Relaxed structures: P3121 BiPO4(10-10) on I41/amd YVO4(100)

1 cell of BiPO4(10-10) on 1 of YVO4(100), with [0001] along [001]; the film is strained by +2.2% and −2.5% in the plane and +0.3% along its normal. The learned potential PET-MAD placed the film on the substrate, for up to three pairs of terminations. DFT then relaxed up to 6 Å on each side of the interface, with the rest of the substrate held and the rest of the film rigid, and the same atoms of each slab alone.

The strained slab of P3121 BiPO4(10-10) alone (9 Bi, 36 O and 9 P atoms), relaxed in r2SCAN+rVV10:
54
Lattice="6.2837 0 0 0 7.1039 0 0 0 30.72" pbc="T T F"
O 0.965 3.165 6.66
O 0.843 6.154 7.329
O 5.328 1.643 7.382
P 6.083 2.959 7.673
O 5.065 4.085 7.77
O 2.679 0.655 8.131
Bi 2.644 3.004 8.089
Bi 5.076 6.75 8.37
P 1.691 6.623 8.487
O 0.649 2.848 9.015
O 2.504 5.471 9.163
O 0.652 0.039 9.53
O 4.64 1.36 9.978
O 2.953 3.098 10.714
O 4.782 5.629 10.694
P 3.741 1.805 11.125
Bi 0.541 1.699 11.377
O 2.678 0.764 11.493
O 0.519 4.317 11.493
Bi 2.655 5.249 11.613
P 5.794 5.424 11.845
O 0.327 6.697 12.125
O 4.681 2.082 12.294
O 4.934 5.032 13.056
O 0.749 2.138 13.584
O 2.591 3.911 13.752
P 1.597 3.017 14.514
Bi 4.74 3.314 14.513
O 0.6 3.905 15.279
O 2.447 2.139 15.442
O 4.543 5.032 15.966
O 4.8 2.085 16.729
O 2.868 6.694 16.901
P 3.686 5.423 17.18
Bi 0.541 5.251 17.414
O 0.519 0.766 17.531
O 2.678 4.316 17.531
Bi 2.655 1.697 17.651
P 5.794 1.872 17.883
O 0.348 3.138 18.156
O 4.681 5.626 18.336
O 4.947 1.487 19.11
O 0.785 5.733 19.646
O 2.615 0.414 19.782
Bi 4.654 6.779 20.505
P 1.745 6.488 20.573
O 2.759 5.639 21.303
O 0.779 0.171 21.53
O 4.54 1.061 22.183
O 2.588 2.705 22.4
Bi 0.853 1.663 23.116
P 3.668 1.862 23.204
O 2.678 0.879 23.965
O 4.625 2.61 24.064
